Relaxed crystal structures

SiS2 (I-42d), relaxed in HSE06+D3:
{"group": "I-42d", "cell": {"a": 5.352, "c": 8.716}, "sites": [["Si", "4a", 0, 0, 0], ["S", "8d", 0.2314, 0.25, 0.125]]}

ThS2 (P-3m1), relaxed in HSE06+D3:
{"group": "P-3m1", "cell": {"a": 4.178, "c": 5.575}, "sites": [["Th", "1a", 0, 0, 0], ["S", "2d", "1/3", "2/3", 0.244]]}
